Relaxed structures from a DFT study of Cl substituting for Al at the Σ5 (310)[001] symmetric tilt grain boundary in L12 Al3Sc

They can include metastable forms and reference structures, such as a clean host or a free molecule. Learned potentials proposed many of the starting structures, and made any amorphous part.

A periodic cell (Al131ClSc44), relaxed in r2SCAN with the first 24 atoms held:
176
Lattice="8.1732 0 0 4.0866 12.923 0 0 0 29.1493" pbc="T T T"
Al 3.065 8.679 0.652
Al 7.152 8.679 0.652
Al 3.065 2.18 0.864
Al 7.152 2.18 0.864
Al 1.022 0.281 1.239
Al 5.108 0.281 1.239
Al 5.108 6.674 1.205
Al 9.195 6.674 1.205
Al 3.065 4.714 1.862
Al 7.152 4.714 1.862
Sc 7.152 11.267 1.947
Sc 11.238 11.267 1.947
Al 3.065 8.885 27.265
Al 7.152 8.885 27.265
Al 3.065 2.257 27.366
Al 7.152 2.257 27.366
Sc 5.108 10.694 28.375
Sc 9.195 10.694 28.375
Al 7.152 12.734 28.604
Al 11.238 12.734 28.604
Sc 5.108 3.984 28.725
Sc 9.195 3.984 28.725
Al 3.065 6.12 28.768
Al 7.152 6.12 28.768
Al 5.108 9.311 2.428
Al 9.195 9.311 2.432
Al 1.022 2.921 2.499
Al 5.109 2.918 2.5
Sc 3.066 7.357 3.215
Sc 7.151 7.356 3.214
Al 3.063 0.918 3.251
Al 7.155 0.919 3.251
Al 5.108 5.426 3.846
Al 9.195 5.428 3.848
Al 5.108 11.906 3.847
Al 9.194 11.909 3.845
Sc 3.065 3.515 4.528
Sc 7.152 3.516 4.529
Al 7.151 9.946 4.485
Al 11.237 9.946 4.485
Al 1.022 1.561 5.143
Al 5.108 1.559 5.139
Al 5.108 8.013 5.143
Al 9.194 8.011 5.145
Al 3.059 6.078 5.806
Al 7.154 6.079 5.806
Sc 7.148 12.536 5.782
Sc 11.239 12.536 5.782
Al 5.107 10.595 6.443
Al 9.194 10.593 6.432
Al 5.108 4.14 6.457
Al 9.194 4.15 6.457
Al 3.066 2.194 7.094
Al 7.147 2.195 7.095
Sc 3.069 8.652 7.101
Sc 7.143 8.652 7.1
Al 1.02 0.255 7.723
Al 5.106 0.251 7.726
Al 5.106 6.712 7.727
Al 9.193 6.721 7.754
Sc 3.069 4.771 8.402
Sc 7.142 4.771 8.402
Al 7.144 11.237 8.369
Al 11.241 11.237 8.369
Al 1.018 2.821 9.04
Al 9.192 9.294 9.011
Al 5.105 2.842 9.051
Al 5.106 9.269 9.073
Sc 3.062 0.893 9.65
Sc 7.149 0.894 9.649
Al 3.092 7.347 9.723
Al 7.119 7.347 9.723
Al 9.191 5.335 10.324
Al 5.104 5.451 10.349
Al 5.105 11.882 10.293
Al 9.192 11.941 10.285
Sc 7.218 9.947 10.946
Sc 11.165 9.946 10.946
Al 3.068 3.422 10.998
Al 7.141 3.422 10.999
Al 9.192 7.748 11.512
Al 1.018 1.492 11.648
Al 5.106 1.507 11.644
Al 5.106 8.091 11.795
Al 7.12 12.533 12.297
Al 11.264 12.534 12.296
Sc 3.074 5.987 12.361
Sc 7.137 5.987 12.361
Al 5.105 4.017 12.678
Al 9.191 3.997 12.692
Cl 9.196 9.807 12.75
Al 5.106 10.665 12.797
Sc 3.083 2.229 13.805
Sc 7.127 2.23 13.805
Al 5.106 0.116 14.017
Al 1.018 0.21 14.029
Al 5.107 6.835 14.198
Al 9.193 6.781 14.174
Sc 3.059 8.962 14.215
Sc 7.153 8.962 14.214
Al 5.107 4.264 15.219
Al 9.195 4.254 15.222
Al 5.105 10.768 15.443
Al 9.192 10.823 15.581
Al 3.068 6.265 15.781
Al 7.146 6.265 15.782
Al 7.153 12.654 15.809
Al 11.234 12.653 15.809
Al 9.195 8.247 16.417
Sc 1.021 1.67 16.52
Sc 5.107 1.675 16.529
Al 5.107 8.228 16.453
Al 3.065 3.627 17.007
Al 7.15 3.626 17.008
Al 7.117 10.02 17.116
Al 11.268 10.021 17.116
Sc 5.107 5.574 17.8
Sc 9.194 5.584 17.787
Al 5.107 12.022 17.855
Al 9.194 12.053 17.89
Al 3.058 1.032 18.44
Al 7.158 1.032 18.439
Al 3.067 7.507 18.435
Al 7.149 7.507 18.435
Al 1.022 2.989 19.068
Al 5.108 2.987 19.072
Sc 5.106 9.417 19.142
Sc 9.193 9.427 19.113
Al 3.062 4.922 19.727
Al 7.152 4.922 19.727
Al 7.145 11.376 19.746
Al 11.24 11.376 19.747
Sc 1.021 0.397 20.388
Sc 5.108 0.395 20.383
Al 5.107 6.85 20.399
Al 9.194 6.855 20.391
Al 3.064 2.339 21.02
Al 7.15 2.339 21.02
Al 3.061 8.781 21.056
Al 7.155 8.782 21.056
Sc 5.107 4.276 21.687
Sc 9.195 4.277 21.687
Al 5.107 10.729 21.7
Al 9.194 10.726 21.695
Al 3.064 6.211 22.322
Al 7.151 6.21 22.322
Al 7.151 12.665 22.321
Al 11.237 12.666 22.321
Al 1.021 1.69 22.954
Al 5.108 1.689 22.955
Sc 5.109 8.145 23.004
Sc 9.195 8.143 23.003
Al 3.064 3.637 23.625
Al 7.151 3.637 23.625
Al 7.153 10.083 23.65
Al 11.237 10.082 23.65
Al 5.108 5.57 24.322
Al 9.194 5.57 24.322
Sc 5.108 12.037 24.256
Sc 9.195 12.036 24.258
Al 3.065 1.03 24.883
Al 7.152 1.03 24.883
Al 3.066 7.462 24.943
Al 7.152 7.462 24.943
Sc 1.021 2.971 25.492
Sc 5.108 2.971 25.492
Al 5.108 9.488 25.594
Al 9.195 9.489 25.594
Al 7.151 11.404 26.23
Al 11.238 11.404 26.23
Al 3.065 4.864 26.343
Al 7.151 4.864 26.343
Al 1.021 0.448 26.9
Al 5.108 0.448 26.9
Sc 5.108 6.902 26.945
Sc 9.195 6.902 26.944

A periodic cell (Al131ClSc44), relaxed in r2SCAN with the first 24 atoms held:
176
Lattice="8.1732 0 0 4.0866 12.923 0 0 0 29.1493" pbc="T T T"
Al 3.065 8.679 0.652
Al 7.152 8.679 0.652
Al 3.065 2.18 0.864
Al 7.152 2.18 0.864
Al 1.022 0.281 1.239
Al 5.108 0.281 1.239
Al 5.108 6.674 1.205
Al 9.195 6.674 1.205
Al 3.065 4.714 1.862
Al 7.152 4.714 1.862
Sc 7.152 11.267 1.947
Sc 11.238 11.267 1.947
Al 3.065 8.885 27.265
Al 7.152 8.885 27.265
Al 3.065 2.257 27.366
Al 7.152 2.257 27.366
Sc 5.108 10.694 28.375
Sc 9.195 10.694 28.375
Al 7.152 12.734 28.604
Al 11.238 12.734 28.604
Sc 5.108 3.984 28.725
Sc 9.195 3.984 28.725
Al 3.065 6.12 28.768
Al 7.152 6.12 28.768
Al 5.107 9.316 2.427
Al 9.195 9.316 2.429
Al 1.022 2.923 2.503
Al 5.108 2.924 2.502
Sc 3.065 7.367 3.212
Sc 7.152 7.366 3.212
Al 3.064 0.927 3.255
Al 7.152 0.927 3.255
Al 5.107 5.44 3.845
Al 9.194 5.439 3.843
Al 5.107 11.917 3.849
Al 9.194 11.918 3.849
Sc 3.065 3.529 4.536
Sc 7.151 3.529 4.535
Al 7.15 9.962 4.485
Al 11.237 9.962 4.485
Al 5.107 1.577 5.148
Al 5.108 8.032 5.136
Al 9.194 8.031 5.14
Al 1.021 1.576 5.151
Al 3.065 6.101 5.803
Al 7.148 6.1 5.803
Sc 7.15 12.559 5.787
Sc 11.236 12.559 5.787
Al 5.107 10.613 6.426
Al 9.194 10.616 6.43
Al 5.107 4.168 6.461
Al 9.193 4.173 6.458
Al 3.064 2.22 7.108
Al 7.148 2.221 7.108
Sc 3.062 8.677 7.096
Sc 7.15 8.677 7.096
Al 1.019 0.285 7.73
Al 5.106 0.284 7.735
Al 5.106 6.746 7.726
Al 9.193 6.744 7.728
Sc 3.064 4.816 8.402
Sc 7.146 4.816 8.402
Al 7.138 11.263 8.363
Al 11.244 11.263 8.362
Al 1.018 2.877 9.031
Al 5.106 9.309 9.023
Al 9.193 9.318 9.034
Al 5.104 2.87 9.06
Sc 3.065 0.913 9.68
Sc 7.145 0.914 9.681
Al 3.062 7.383 9.725
Al 7.149 7.383 9.726
Al 5.104 5.496 10.338
Al 9.191 5.482 10.345
Al 5.105 11.926 10.328
Al 9.193 11.901 10.308
Sc 7.133 9.964 10.898
Sc 11.251 9.963 10.897
Al 3.067 3.482 10.986
Al 7.143 3.483 10.986
Al 1.019 1.623 11.518
Al 5.106 1.548 11.646
Al 9.192 8.084 11.747
Al 5.106 8.097 11.779
Sc 3.061 6.056 12.35
Sc 7.149 6.055 12.35
Al 7.229 12.447 12.275
Al 11.16 12.448 12.279
Al 5.104 4.098 12.657
Al 9.191 4.074 12.681
Al 9.193 10.628 12.775
Al 5.104 10.66 12.778
Sc 3.135 2.28 13.759
Sc 7.077 2.277 13.752
Al 5.107 0.156 14.041
Cl 1.023 0.859 14.199
Al 5.106 6.802 14.183
Al 9.193 6.834 14.172
Sc 3.088 8.969 14.155
Sc 7.122 8.97 14.155
Al 5.112 4.227 15.205
Al 9.196 4.277 15.218
Al 9.191 10.648 15.448
Al 5.106 10.735 15.467
Al 3.059 6.244 15.768
Al 7.156 6.243 15.767
Al 7.247 12.499 15.949
Al 11.143 12.497 15.948
Al 5.109 8.2 16.433
Sc 1.022 1.638 16.549
Sc 5.111 1.638 16.517
Al 9.196 8.161 16.465
Al 3.063 3.587 16.989
Al 7.155 3.589 16.992
Al 7.175 9.953 17.114
Al 11.213 9.951 17.113
Sc 5.109 5.546 17.784
Sc 9.196 5.542 17.801
Al 5.109 11.978 17.828
Al 9.195 11.948 17.862
Al 3.079 0.998 18.444
Al 7.14 0.998 18.445
Al 3.066 7.461 18.443
Al 7.152 7.461 18.442
Al 5.109 2.949 19.065
Al 1.023 2.958 19.075
Sc 5.108 9.386 19.119
Sc 9.195 9.358 19.156
Al 3.069 4.885 19.727
Al 7.148 4.886 19.727
Al 7.159 11.331 19.742
Al 11.23 11.331 19.743
Sc 1.023 0.353 20.354
Sc 5.109 0.355 20.384
Al 5.11 6.817 20.396
Al 9.196 6.812 20.405
Al 3.066 2.304 21.019
Al 7.152 2.304 21.018
Al 3.069 8.748 21.062
Al 7.15 8.747 21.062
Sc 5.109 4.245 21.688
Sc 9.196 4.249 21.688
Al 5.109 10.7 21.69
Al 9.195 10.698 21.703
Al 3.067 6.184 22.324
Al 7.151 6.184 22.324
Al 7.151 12.636 22.317
Al 11.241 12.635 22.317
Al 1.022 1.663 22.947
Al 5.108 1.663 22.953
Sc 5.11 8.121 23.005
Sc 9.196 8.119 23.007
Al 3.066 3.615 23.623
Al 7.152 3.615 23.623
Al 7.153 10.063 23.649
Al 11.24 10.063 23.65
Al 5.109 5.551 24.322
Al 9.196 5.551 24.322
Sc 5.11 12.018 24.255
Sc 9.196 12.019 24.259
Al 3.065 1.014 24.882
Al 7.154 1.014 24.882
Al 3.067 7.446 24.945
Al 7.153 7.446 24.945
Sc 1.022 2.957 25.488
Sc 5.108 2.957 25.488
Al 5.108 9.477 25.593
Al 9.195 9.476 25.595
Al 7.151 11.397 26.229
Al 11.238 11.397 26.23
Al 3.067 4.853 26.344
Al 7.152 4.853 26.344
Al 1.022 0.442 26.898
Al 5.108 0.442 26.899
Sc 5.108 6.894 26.945
Sc 9.195 6.894 26.945

A slab (Al131ClSc44), relaxed in r2SCAN with the first 24 atoms held:
176
Lattice="8.1732 0 0 4.0866 12.923 0 0 0 42.1" pbc="T T F"
Al 3.065 2.261 19.645
Al 7.152 2.261 19.645
Al 3.065 8.894 19.55
Al 7.152 8.894 19.55
Sc 5.108 10.706 20.662
Sc 9.195 10.706 20.662
Al 7.152 12.741 20.888
Al 11.238 12.741 20.888
Sc 5.108 3.992 20.997
Sc 9.195 3.992 20.997
Al 3.065 6.126 21.046
Al 7.152 6.126 21.046
Al 3.065 8.679 22.084
Al 7.152 8.679 22.084
Al 3.065 2.187 22.296
Al 7.152 2.187 22.296
Al 5.108 6.667 22.637
Al 9.195 6.667 22.637
Al 1.022 0.276 22.675
Al 5.108 0.276 22.675
Al 3.065 4.716 23.289
Al 7.152 4.716 23.289
Sc 7.152 11.261 23.374
Sc 11.238 11.261 23.374
Cl 9.197 10.137 5.336
Al 5.109 6.828 6.465
Al 9.196 6.683 6.612
Sc 2.919 9.025 6.612
Sc 7.302 9.024 6.611
Al 9.193 4.242 7.491
Al 5.108 4.354 7.48
Al 5.111 10.882 7.555
Al 7.251 12.448 8.07
Al 11.144 12.448 8.069
Al 3.106 6.345 8.192
Al 7.115 6.344 8.191
Sc 1.026 1.59 8.578
Sc 5.109 1.663 8.617
Al 5.107 8.293 8.767
Al 9.194 8.289 8.807
Al 3.065 3.636 9.285
Al 7.15 3.636 9.285
Al 7.189 10.056 9.394
Al 11.206 10.057 9.395
Al 9.197 11.932 9.956
Al 5.111 11.993 10.042
Sc 9.196 5.63 10.115
Sc 5.109 5.62 10.15
Al 3.067 1.004 10.593
Al 7.152 1.005 10.592
Al 3.07 7.539 10.748
Al 7.151 7.539 10.748
Al 1.025 2.965 11.272
Al 5.111 2.968 11.284
Sc 5.11 9.431 11.452
Sc 9.197 9.425 11.481
Al 3.061 4.889 12.004
Al 7.158 4.888 12.003
Al 7.155 11.377 11.984
Al 11.238 11.376 11.985
Sc 1.024 0.386 12.612
Sc 5.11 0.38 12.59
Al 5.11 6.849 12.709
Al 9.197 6.84 12.704
Al 3.067 2.324 13.248
Al 7.152 2.324 13.248
Al 3.07 8.794 13.363
Al 7.147 8.794 13.363
Sc 5.109 4.254 13.959
Sc 9.196 4.252 13.961
Al 5.11 10.74 13.974
Al 9.197 10.742 13.978
Al 3.065 6.197 14.623
Al 7.154 6.197 14.623
Al 7.153 12.669 14.57
Al 11.24 12.67 14.57
Al 1.023 1.681 15.208
Al 5.109 1.679 15.203
Sc 5.109 8.145 15.296
Sc 9.196 8.146 15.291
Al 3.066 3.629 15.895
Al 7.153 3.629 15.894
Al 7.152 10.091 15.93
Al 11.24 10.091 15.93
Sc 5.109 12.043 16.534
Sc 9.196 12.042 16.532
Al 5.109 5.565 16.606
Al 9.195 5.566 16.605
Al 3.065 1.032 17.149
Al 7.151 1.033 17.149
Al 3.064 7.458 17.228
Al 7.153 7.458 17.228
Sc 1.022 2.965 17.763
Sc 5.109 2.966 17.762
Al 5.109 9.495 17.878
Al 9.195 9.494 17.878
Al 7.153 11.413 18.508
Al 11.24 11.413 18.508
Al 3.066 4.865 18.619
Al 7.153 4.865 18.62
Al 1.022 0.454 19.177
Al 5.109 0.454 19.177
Sc 5.109 6.909 19.226
Sc 9.195 6.908 19.226
Al 1.021 2.923 23.929
Al 5.107 2.923 23.929
Al 5.109 9.308 23.864
Al 9.196 9.308 23.864
Sc 3.065 7.353 24.644
Sc 7.151 7.353 24.644
Al 3.064 0.915 24.686
Al 7.151 0.915 24.686
Al 5.107 5.429 25.287
Al 9.194 5.429 25.287
Al 5.109 11.903 25.281
Al 9.196 11.903 25.281
Al 7.152 9.945 25.919
Al 11.238 9.945 25.919
Sc 3.063 3.515 25.958
Sc 7.15 3.515 25.958
Al 1.02 1.565 26.587
Al 5.107 1.564 26.587
Al 5.108 8.012 26.576
Al 9.195 8.012 26.576
Al 3.063 6.079 27.248
Al 7.15 6.079 27.248
Sc 7.152 12.541 27.221
Sc 11.238 12.541 27.221
Al 5.107 4.146 27.904
Al 9.193 4.146 27.904
Al 5.108 10.597 27.869
Al 9.194 10.597 27.869
Al 3.064 2.208 28.544
Al 7.15 2.208 28.544
Sc 3.065 8.655 28.533
Sc 7.151 8.655 28.533
Al 1.022 0.277 29.17
Al 5.108 0.277 29.17
Al 5.107 6.727 29.181
Al 9.194 6.727 29.181
Al 7.152 11.25 29.813
Al 11.238 11.25 29.813
Sc 3.064 4.791 29.867
Sc 7.151 4.791 29.867
Al 1.022 2.849 30.499
Al 5.108 2.849 30.499
Al 5.108 9.301 30.47
Al 9.194 9.301 30.47
Sc 3.065 0.907 31.115
Sc 7.151 0.907 31.115
Al 3.064 7.376 31.182
Al 7.151 7.376 31.182
Al 5.109 11.906 31.744
Al 9.195 11.906 31.744
Al 5.108 5.422 31.834
Al 9.195 5.422 31.834
Sc 7.152 9.973 32.37
Sc 11.239 9.973 32.37
Al 3.064 3.471 32.479
Al 7.151 3.471 32.479
Al 1.022 1.52 33.118
Al 5.108 1.52 33.118
Al 5.107 8.034 33.09
Al 9.193 8.034 33.09
Sc 3.064 6.075 33.779
Sc 7.151 6.075 33.779
Al 7.151 12.476 33.858
Al 11.238 12.476 33.858
Al 5.108 4.102 34.298
Al 9.194 4.102 34.298
Al 5.11 10.725 34.256
Al 9.197 10.725 34.256
Sc 3.064 2.188 35.086
Sc 7.151 2.188 35.086
Al 1.02 0.212 35.594
Al 5.106 0.212 35.594

A slab (Al131ClSc44), relaxed in r2SCAN with the first 24 atoms held:
176
Lattice="8.1732 0 0 4.0866 12.923 0 0 0 42.1" pbc="T T F"
Al 3.065 2.261 19.645
Al 7.152 2.261 19.645
Al 3.065 8.894 19.55
Al 7.152 8.894 19.55
Sc 5.108 10.706 20.662
Sc 9.195 10.706 20.662
Al 7.152 12.741 20.888
Al 11.238 12.741 20.888
Sc 5.108 3.992 20.997
Sc 9.195 3.992 20.997
Al 3.065 6.126 21.046
Al 7.152 6.126 21.046
Al 3.065 8.679 22.084
Al 7.152 8.679 22.084
Al 3.065 2.187 22.296
Al 7.152 2.187 22.296
Al 5.108 6.667 22.637
Al 9.195 6.667 22.637
Al 1.022 0.276 22.675
Al 5.108 0.276 22.675
Al 3.065 4.716 23.289
Al 7.152 4.716 23.289
Sc 7.152 11.261 23.374
Sc 11.238 11.261 23.374
Al 5.108 6.749 6.495
Al 9.195 6.75 6.495
Sc 3.064 8.952 6.646
Sc 7.151 8.952 6.646
Al 5.105 4.3 7.476
Al 9.191 4.301 7.476
Al 5.11 10.806 7.561
Al 9.197 10.807 7.56
Al 7.152 12.477 8.048
Al 11.24 12.478 8.048
Al 3.066 6.316 8.169
Al 7.153 6.316 8.169
Sc 1.024 1.638 8.607
Sc 5.111 1.638 8.607
Al 5.105 8.256 8.775
Al 9.192 8.257 8.775
Al 3.063 3.639 9.278
Al 7.15 3.639 9.278
Al 7.153 10.036 9.412
Al 11.239 10.036 9.412
Al 5.109 11.981 10.047
Al 9.196 11.981 10.047
Sc 5.109 5.611 10.135
Sc 9.195 5.611 10.135
Al 3.066 1.012 10.6
Al 7.152 1.012 10.6
Al 3.066 7.519 10.752
Al 7.153 7.519 10.752
Al 1.024 2.968 11.285
Al 5.111 2.969 11.285
Sc 5.109 9.42 11.468
Sc 9.196 9.42 11.468
Al 3.066 4.885 12.008
Al 7.153 4.885 12.008
Al 7.153 11.374 11.992
Al 11.24 11.374 11.992
Sc 1.023 0.382 12.596
Sc 5.11 0.382 12.596
Al 5.11 6.838 12.707
Al 9.196 6.838 12.707
Al 3.066 2.324 13.254
Al 7.153 2.324 13.254
Al 3.065 8.787 13.364
Al 7.151 8.787 13.364
Sc 5.109 4.253 13.965
Sc 9.196 4.253 13.965
Al 5.11 10.738 13.974
Al 9.197 10.738 13.974
Al 3.066 6.196 14.622
Al 7.153 6.196 14.622
Al 7.153 12.67 14.571
Al 11.24 12.67 14.571
Al 1.022 1.68 15.209
Al 5.109 1.68 15.209
Sc 5.109 8.145 15.291
Sc 9.196 8.145 15.291
Al 3.066 3.627 15.897
Al 7.153 3.627 15.897
Al 7.153 10.089 15.929
Al 11.239 10.089 15.929
Sc 5.109 12.041 16.53
Sc 9.196 12.041 16.53
Al 5.109 5.564 16.608
Al 9.196 5.564 16.607
Al 3.065 1.031 17.149
Al 7.152 1.031 17.149
Al 3.065 7.459 17.228
Al 7.152 7.459 17.228
Sc 1.022 2.965 17.763
Sc 5.109 2.965 17.763
Al 5.109 9.494 17.878
Al 9.196 9.494 17.877
Al 7.153 11.413 18.507
Al 11.239 11.413 18.507
Al 3.066 4.864 18.621
Al 7.153 4.864 18.621
Al 1.022 0.453 19.176
Al 5.109 0.453 19.176
Sc 5.109 6.909 19.226
Sc 9.195 6.909 19.226
Al 1.02 2.922 23.93
Al 5.107 2.924 23.929
Al 5.109 9.308 23.865
Al 9.196 9.308 23.866
Sc 3.065 7.354 24.643
Sc 7.152 7.354 24.643
Al 3.064 0.915 24.686
Al 7.15 0.915 24.686
Al 5.108 5.43 25.285
Al 9.195 5.429 25.289
Al 5.109 11.903 25.283
Al 9.196 11.903 25.28
Al 7.151 9.946 25.919
Al 11.24 9.946 25.919
Sc 3.064 3.515 25.96
Sc 7.149 3.515 25.96
Al 1.021 1.564 26.583
Al 5.107 1.565 26.592
Al 5.109 8.014 26.576
Al 9.195 8.013 26.574
Al 3.066 6.08 27.246
Al 7.15 6.08 27.247
Sc 7.154 12.542 27.222
Sc 11.236 12.541 27.222
Al 5.107 4.149 27.905
Al 9.194 4.147 27.902
Al 5.108 10.6 27.874
Al 9.195 10.596 27.866
Al 3.056 2.207 28.549
Sc 3.063 8.655 28.533
Sc 7.154 8.654 28.533
Al 7.158 2.207 28.55
Al 1.022 0.281 29.16
Al 5.109 0.273 29.18
Al 5.108 6.726 29.183
Al 9.194 6.727 29.175
Al 7.159 11.249 29.809
Al 11.231 11.25 29.809
Sc 3.069 4.793 29.861
Sc 7.148 4.793 29.862
Al 5.11 2.847 30.509
Al 1.023 2.858 30.519
Al 5.108 9.297 30.468
Al 9.195 9.305 30.481
Sc 3.063 0.902 31.117
Sc 7.155 0.902 31.117
Al 3.068 7.378 31.184
Al 7.149 7.378 31.184
Al 5.109 11.899 31.672
Al 5.108 5.405 31.849
Al 9.195 5.435 31.804
Al 9.196 11.923 31.795
Sc 7.141 9.984 32.375
Sc 11.248 9.983 32.375
Al 3.095 3.463 32.484
Al 7.125 3.463 32.484
Al 1.024 1.496 33.099
Al 5.106 8.028 33.089
Al 9.193 8.042 33.093
Al 5.111 1.541 33.153
Sc 3.062 6.07 33.778
Sc 7.154 6.069 33.78
Al 7.181 12.494 33.857
Al 11.21 12.493 33.857
Al 9.196 4.136 34.186
Al 5.109 10.79 34.189
Al 9.196 10.733 34.267
Al 5.109 4.068 34.359
Sc 2.9 2.178 35.182
Sc 7.321 2.176 35.183
Al 5.109 0.249 35.593
Cl 1.024 1.883 36.899

A slab (Al131ClSc44), relaxed in r2SCAN with the first 24 atoms held:
176
Lattice="8.1732 0 0 4.0866 12.923 0 0 0 42.1" pbc="T T F"
Al 3.065 2.261 19.645
Al 7.152 2.261 19.645
Al 3.065 8.894 19.55
Al 7.152 8.894 19.55
Sc 5.108 10.706 20.662
Sc 9.195 10.706 20.662
Al 7.152 12.741 20.888
Al 11.238 12.741 20.888
Sc 5.108 3.992 20.997
Sc 9.195 3.992 20.997
Al 3.065 6.126 21.046
Al 7.152 6.126 21.046
Al 3.065 8.679 22.084
Al 7.152 8.679 22.084
Al 3.065 2.187 22.296
Al 7.152 2.187 22.296
Al 5.108 6.667 22.637
Al 9.195 6.667 22.637
Al 1.022 0.276 22.675
Al 5.108 0.276 22.675
Al 3.065 4.716 23.289
Al 7.152 4.716 23.289
Sc 7.152 11.261 23.374
Sc 11.238 11.261 23.374
Cl 9.198 8.641 4.902
Al 5.11 6.777 6.528
Sc 2.933 8.964 6.575
Sc 7.29 8.963 6.575
Al 5.109 4.311 7.519
Al 5.112 10.786 7.494
Al 9.195 4.33 7.578
Al 9.198 10.788 7.782
Al 7.144 12.471 8.046
Al 11.251 12.47 8.046
Al 3.017 6.329 8.137
Al 7.205 6.327 8.139
Sc 1.023 1.631 8.606
Sc 5.112 1.634 8.616
Al 9.193 8.182 8.719
Al 5.107 8.24 8.78
Al 3.078 3.64 9.295
Al 7.138 3.642 9.299
Al 7.121 10.027 9.411
Al 11.274 10.026 9.411
Al 5.109 11.973 10.026
Sc 5.109 5.618 10.137
Sc 9.198 5.612 10.149
Al 9.195 12.027 10.099
Al 3.064 1.019 10.608
Al 7.155 1.018 10.608
Al 3.068 7.515 10.735
Al 7.153 7.515 10.735
Al 1.024 2.972 11.286
Al 5.112 2.971 11.295
Sc 9.196 9.426 11.43
Sc 5.11 9.416 11.465
Al 3.074 4.892 12.012
Al 7.145 4.892 12.011
Al 7.149 11.377 11.992
Al 11.243 11.378 11.994
Sc 1.023 0.389 12.591
Sc 5.109 0.386 12.609
Al 5.11 6.844 12.708
Al 9.198 6.851 12.707
Al 3.067 2.326 13.261
Al 7.151 2.328 13.261
Al 3.063 8.789 13.356
Al 7.154 8.788 13.355
Sc 5.11 4.259 13.969
Sc 9.196 4.258 13.96
Al 5.11 10.738 13.971
Al 9.197 10.736 13.967
Al 3.066 6.2 14.623
Al 7.154 6.201 14.623
Al 7.152 12.67 14.571
Al 11.24 12.67 14.572
Al 1.023 1.683 15.208
Al 5.109 1.681 15.212
Sc 5.11 8.146 15.291
Sc 9.196 8.147 15.291
Al 3.065 3.629 15.897
Al 7.155 3.629 15.897
Al 7.153 10.09 15.926
Al 11.239 10.09 15.925
Sc 5.109 12.041 16.527
Sc 9.196 12.04 16.531
Al 5.109 5.567 16.609
Al 9.196 5.566 16.607
Al 7.152 1.031 17.15
Al 3.065 1.032 17.15
Al 3.066 7.46 17.228
Al 7.151 7.46 17.228
Sc 1.022 2.966 17.764
Sc 5.109 2.966 17.764
Al 5.109 9.494 17.876
Al 9.196 9.495 17.877
Al 7.153 11.413 18.506
Al 11.239 11.414 18.506
Al 3.067 4.865 18.622
Al 7.153 4.865 18.621
Al 1.022 0.453 19.176
Al 5.109 0.453 19.176
Sc 5.109 6.91 19.228
Sc 9.195 6.91 19.226
Al 1.021 2.923 23.93
Al 5.107 2.923 23.929
Al 5.109 9.308 23.864
Al 9.196 9.308 23.864
Sc 3.065 7.354 24.644
Sc 7.151 7.354 24.644
Al 3.064 0.916 24.686
Al 7.151 0.916 24.686
Al 5.107 5.429 25.287
Al 9.194 5.43 25.287
Al 5.109 11.904 25.281
Al 9.196 11.904 25.281
Al 7.152 9.946 25.919
Al 11.239 9.946 25.919
Sc 3.063 3.516 25.959
Sc 7.15 3.516 25.958
Al 1.021 1.565 26.587
Al 5.107 1.565 26.587
Al 5.108 8.012 26.576
Al 9.195 8.012 26.576
Al 3.064 6.079 27.248
Al 7.15 6.079 27.248
Sc 7.152 12.541 27.221
Sc 11.239 12.541 27.221
Al 5.107 4.146 27.904
Al 9.194 4.146 27.904
Al 5.108 10.597 27.869
Al 9.194 10.597 27.869
Al 3.064 2.208 28.544
Al 7.15 2.208 28.544
Sc 3.065 8.655 28.533
Sc 7.152 8.655 28.533
Al 1.022 0.277 29.169
Al 5.109 0.277 29.169
Al 5.108 6.727 29.18
Al 9.194 6.727 29.18
Al 7.152 11.25 29.812
Al 11.239 11.25 29.812
Sc 3.064 4.791 29.867
Sc 7.151 4.791 29.866
Al 1.022 2.85 30.499
Al 5.109 2.85 30.499
Al 5.108 9.301 30.47
Al 9.195 9.301 30.47
Sc 3.065 0.907 31.114
Sc 7.152 0.907 31.114
Al 3.065 7.376 31.181
Al 7.151 7.376 31.181
Al 5.109 11.907 31.744
Al 9.195 11.907 31.744
Al 5.108 5.422 31.834
Al 9.195 5.422 31.834
Sc 7.152 9.973 32.369
Sc 11.239 9.973 32.369
Al 3.064 3.471 32.478
Al 7.151 3.471 32.478
Al 1.022 1.52 33.117
Al 5.109 1.52 33.117
Al 5.107 8.034 33.09
Al 9.194 8.034 33.09
Sc 3.064 6.075 33.779
Sc 7.151 6.076 33.779
Al 7.152 12.476 33.857
Al 11.238 12.476 33.857
Al 5.108 4.102 34.297
Al 9.195 4.102 34.297
Al 5.11 10.725 34.255
Al 9.197 10.725 34.255
Sc 3.064 2.188 35.085
Sc 7.151 2.188 35.085
Al 1.02 0.212 35.593
Al 5.106 0.212 35.593
